Relaxed structures: Cmc21 WP2(111) on P21/m Ta2Se3(10-1)

4 cells of WP2(111) on 4 of Ta2Se3(10-1), with [10-1] along [121]; the film is strained by +2.1% and −1.8% in the plane and +0.3% along its normal. The learned potential PET-MAD placed the film on the substrate, for up to three pairs of terminations. DFT then relaxed up to 6 Å on each side of the interface, with the rest of the substrate held and the rest of the film rigid, and the same atoms of each slab alone.

The interface (80 P, 48 Se, 32 Ta and 40 W atoms), relaxed in r2SCAN+rVV10:
200
Lattice="6.8299 9.912 0 -6.8299 9.912 0 0 0 38.4" pbc="T T F"
Se -4.264 6.409 7.628
Se -0.85 6.409 7.628
Se 2.565 6.409 7.628
Se -0.85 16.321 7.628
Se -5.971 9.642 7.759
Se -2.556 9.642 7.759
Se 0.859 9.642 7.759
Se 4.274 9.642 7.759
Se 0.859 3.419 8.054
Se -2.556 13.331 8.054
Se 0.859 13.331 8.054
Se 4.274 13.331 8.054
Ta -0.848 1.585 8.576
Ta -4.263 11.497 8.576
Ta -0.848 11.497 8.576
Ta 2.567 11.497 8.576
Ta -4.267 8.292 9.342
Ta -0.852 8.292 9.342
Ta 2.563 8.292 9.342
Ta -0.852 18.204 9.342
Ta -2.559 5.808 9.453
Ta 0.856 5.808 9.453
Ta -2.559 15.72 9.453
Ta 0.856 15.72 9.453
Ta 0.857 2.616 10.592
Ta -2.557 12.528 10.592
Ta 0.857 12.528 10.592
Ta 4.272 12.528 10.592
Se -4.264 10.612 10.919
Se -0.849 10.612 10.919
Se 2.566 10.612 10.919
Se 5.981 10.612 10.919
Se -2.559 7.702 11.128
Se 0.856 7.702 11.128
Se 4.27 7.702 11.128
Se 0.856 17.614 11.128
Se -0.849 4.604 11.228
Se 2.566 4.604 11.228
Se -0.849 14.515 11.228
Se 2.566 14.516 11.228
Se -2.542 12.438 13.53
Se 4.254 12.441 13.472
Se 0.852 2.488 13.622
Se -4.227 9.331 13.61
Se 2.573 9.296 13.6
Se 0.828 12.408 13.57
Se 5.993 9.246 13.82
Se -0.849 9.268 13.814
Se 0.85 16.256 13.911
Se -2.575 6.332 13.993
Se 0.879 6.296 13.984
Se 4.237 6.328 13.988
Ta 2.529 14.377 14.208
Ta -0.863 4.441 14.332
Ta -0.86 14.383 14.289
Ta 2.565 4.415 14.389
Ta -4.027 11.176 15.339
Ta 2.747 11.164 15.31
Ta 5.704 11.258 15.3
Ta -1.091 11.218 15.398
Ta -5.722 8.536 15.465
Ta -2.722 8.631 15.516
Ta 1.047 8.635 15.471
Ta 4.105 8.653 15.494
Ta 0.9 15.368 16.305
Ta 0.913 5.436 16.383
Ta -2.484 5.455 16.441
Ta -2.57 15.44 16.45
Se 2.604 13.498 16.65
Se -0.809 3.582 16.832
Se -0.851 13.55 16.76
Se -5.962 10.573 16.865
Se -0.781 7.439 16.957
Se -4.189 13.518 17.015
Se -0.779 17.395 17.039
Se 0.872 10.594 17.062
Se -4.224 7.255 17.242
Se 4.273 10.476 17.241
Se 2.486 7.387 17.262
Se -2.615 10.406 17.337
P -2.168 15.782 19.033
P -0.439 8.449 19.274
P -5.583 10.983 19.263
P 2.973 13.417 19.324
W -2.735 5.517 19.663
W 0.718 10.455 19.662
W -4.417 12.96 19.672
W -0.981 17.835 19.651
P -0.293 5.684 20.006
P -5.422 8.179 20.032
P 6.169 10.358 20.107
P 3.124 10.64 20.096
P 1.007 12.88 20.114
P -2.001 13.113 20.059
P 2.817 5.425 20.181
P -2.358 7.908 20.174
W 1.4 7.454 20.401
W -3.744 9.965 20.384
W -0.381 14.897 20.419
P 0.217 3.63 20.495
P 3.663 8.559 20.487
P -1.462 11.053 20.511
W 4.78 12.439 20.451
P 1.869 16.006 20.459
P -2.478 4.542 21.825
P 0.917 9.477 21.804
P -4.222 11.954 21.8
P -0.81 16.922 21.799
W -1.203 6.684 22.127
W 2.198 11.635 22.139
W -2.935 14.098 22.143
W 0.487 19.063 22.117
P 1.196 6.694 22.683
P -3.932 9.176 22.675
P 4.608 11.656 22.707
P -0.514 14.126 22.691
P 0.839 1.573 22.926
P 4.255 6.527 22.926
P -0.862 9.015 22.926
P 2.555 13.977 22.916
W -0.541 3.627 22.983
W 2.867 8.579 22.962
W -2.264 11.062 22.968
W 1.151 16.017 22.956
P 1.706 4.663 23.177
P -3.419 7.139 23.168
P 5.117 9.612 23.172
P -0.007 12.089 23.177
P -0.999 5.616 24.364
P 2.413 10.568 24.362
P -2.708 13.046 24.37
P 0.707 18 24.358
W 0.26 7.756 24.741
W -4.863 10.234 24.741
W 3.675 12.711 24.741
W -1.448 15.19 24.741
P -0.741 2.827 25.314
P 2.674 7.783 25.314
P -2.448 10.261 25.314
P 0.967 15.217 25.314
P -2.765 5.148 25.521
P 0.65 10.104 25.521
P -4.472 12.582 25.521
P -1.057 17.538 25.521
W 0.953 4.688 25.559
W -4.169 7.166 25.559
W 4.368 9.644 25.559
W -0.754 12.122 25.559
P -0.215 0.801 25.793
P 3.2 5.757 25.793
P -1.922 8.235 25.793
P 1.493 13.191 25.793
P 0.472 6.686 26.967
P -4.65 9.164 26.967
P 3.887 11.642 26.967
P -1.235 14.12 26.967
W -1.672 3.875 27.334
W 1.743 8.831 27.334
W -3.38 11.309 27.334
W 0.035 16.265 27.334
P 0.738 3.887 27.899
P -4.384 6.365 27.899
P 4.153 8.843 27.899
P -0.969 11.321 27.899
P -1.301 6.222 28.123
P 2.114 11.178 28.123
P -3.008 13.656 28.123
P 0.407 18.612 28.123
W 2.393 5.764 28.163
W -2.729 8.242 28.163
W 5.808 10.72 28.163
W 0.686 13.198 28.163
P 1.25 1.839 28.343
P 4.665 6.795 28.343
P -0.457 9.273 28.343
P 2.958 14.229 28.343
P -1.479 2.845 29.703
P 1.936 7.801 29.703
P -3.187 10.279 29.703
P 0.228 15.235 29.703
W -0.244 4.979 29.882
W 3.171 9.935 29.882
W -1.951 12.413 29.882
W 1.464 17.369 29.882
W 0.528 1.831 30.537
W 3.943 6.787 30.537
W -1.179 9.265 30.537
W 2.236 14.221 30.537
P 2.139 5.042 30.621
P -2.984 7.52 30.621
P 5.554 9.998 30.621
P 0.431 12.476 30.621
P 0.06 7.285 30.69
P -5.062 9.763 30.69
P 3.475 12.241 30.69
P -1.647 14.719 30.69
P -2.434 5.419 30.895
P 0.981 10.375 30.895
P -4.142 12.853 30.895
P -0.727 17.809 30.895

The strained slab of Cmc21 WP2(111) alone (80 P and 40 W atoms), relaxed in r2SCAN+rVV10:
120
Lattice="6.8299 9.912 0 -6.8299 9.912 0 0 0 25.6" pbc="T T F"
P -0.397 8.511 6.888
P -5.52 10.989 6.888
P 3.018 13.467 6.888
P -2.105 15.945 6.888
W -2.738 5.512 7.557
W 0.677 10.468 7.557
W -4.445 12.946 7.557
W -1.03 17.902 7.557
P 2.732 5.475 7.785
P -0.333 5.743 7.849
P -2.391 7.953 7.785
P -5.456 8.221 7.849
P 6.147 10.431 7.785
P 3.081 10.699 7.849
P 1.024 12.909 7.785
P -2.041 13.177 7.849
W 1.306 7.531 8.217
W -3.816 10.009 8.217
W 4.721 12.487 8.217
W -0.401 14.965 8.217
P 0.183 3.667 8.307
P 3.598 8.623 8.307
P -1.525 11.101 8.307
P 1.89 16.057 8.307
P -2.566 4.607 9.641
P 0.849 9.563 9.641
P -4.273 12.041 9.641
P -0.858 16.997 9.641
W -1.253 6.745 9.936
W 2.162 11.701 9.936
W -2.961 14.179 9.935
W 0.454 19.135 9.935
P 1.142 6.759 10.497
P -3.98 9.237 10.497
P 4.557 11.715 10.497
P -0.565 14.193 10.497
P 0.776 1.634 10.739
P 4.191 6.59 10.739
P -0.931 9.068 10.739
P 2.484 14.024 10.739
W -0.603 3.693 10.776
W 2.812 8.649 10.776
W -2.31 11.127 10.776
W 1.105 16.083 10.776
P 1.661 4.725 10.985
P -3.461 7.203 10.985
P 5.076 9.681 10.985
P -0.046 12.159 10.985
P -1.047 5.679 12.172
P 2.368 10.635 12.172
P -2.755 13.113 12.172
P 0.66 18.069 12.172
W 0.21 7.819 12.55
W -4.912 10.297 12.55
W 3.625 12.774 12.55
W -1.497 15.253 12.55
P -0.79 2.89 13.123
P 2.625 7.846 13.123
P -2.498 10.324 13.123
P 0.917 15.28 13.123
P -2.814 5.211 13.33
P 0.601 10.167 13.33
P -4.521 12.645 13.33
P -1.107 17.601 13.33
W 0.904 4.751 13.368
W -4.219 7.229 13.368
W 4.319 9.707 13.368
W -0.804 12.185 13.368
P -0.264 0.864 13.602
P 3.151 5.82 13.602
P -1.972 8.298 13.602
P 1.443 13.254 13.602
P 0.423 6.748 14.776
P -4.699 9.227 14.776
P 3.838 11.704 14.776
P -1.284 14.182 14.776
W -1.722 3.938 15.143
W 1.693 8.894 15.143
W -3.429 11.372 15.143
W -0.014 16.328 15.143
P 0.689 3.95 15.709
P 4.104 8.906 15.709
P -1.019 11.384 15.709
P 2.396 16.34 15.709
P -1.35 6.285 15.932
P 2.065 11.241 15.932
P -3.058 13.719 15.932
P 0.357 18.675 15.932
W 2.344 5.827 15.972
W -2.779 8.305 15.972
W 5.759 10.783 15.972
W 0.636 13.261 15.972
P 1.201 1.902 16.152
P 4.616 6.858 16.152
P -0.507 9.336 16.152
P 2.908 14.292 16.152
P -1.529 2.908 17.512
P 1.886 7.864 17.512
P -3.236 10.342 17.512
P 0.179 15.298 17.512
W -0.293 5.042 17.691
W 3.122 9.998 17.691
W -2 12.476 17.691
W 1.414 17.432 17.691
W 0.479 1.894 18.346
W 3.894 6.85 18.346
W -1.229 9.328 18.346
W 2.186 14.284 18.346
P 2.089 5.105 18.43
P -3.033 7.583 18.43
P 5.504 10.061 18.43
P 0.382 12.539 18.43
P 0.011 7.348 18.499
P -5.112 9.826 18.499
P 3.426 12.303 18.499
P -1.697 14.781 18.499
P -2.484 5.482 18.704
P 0.931 10.438 18.704
P -4.191 12.916 18.704
P -0.776 17.872 18.704
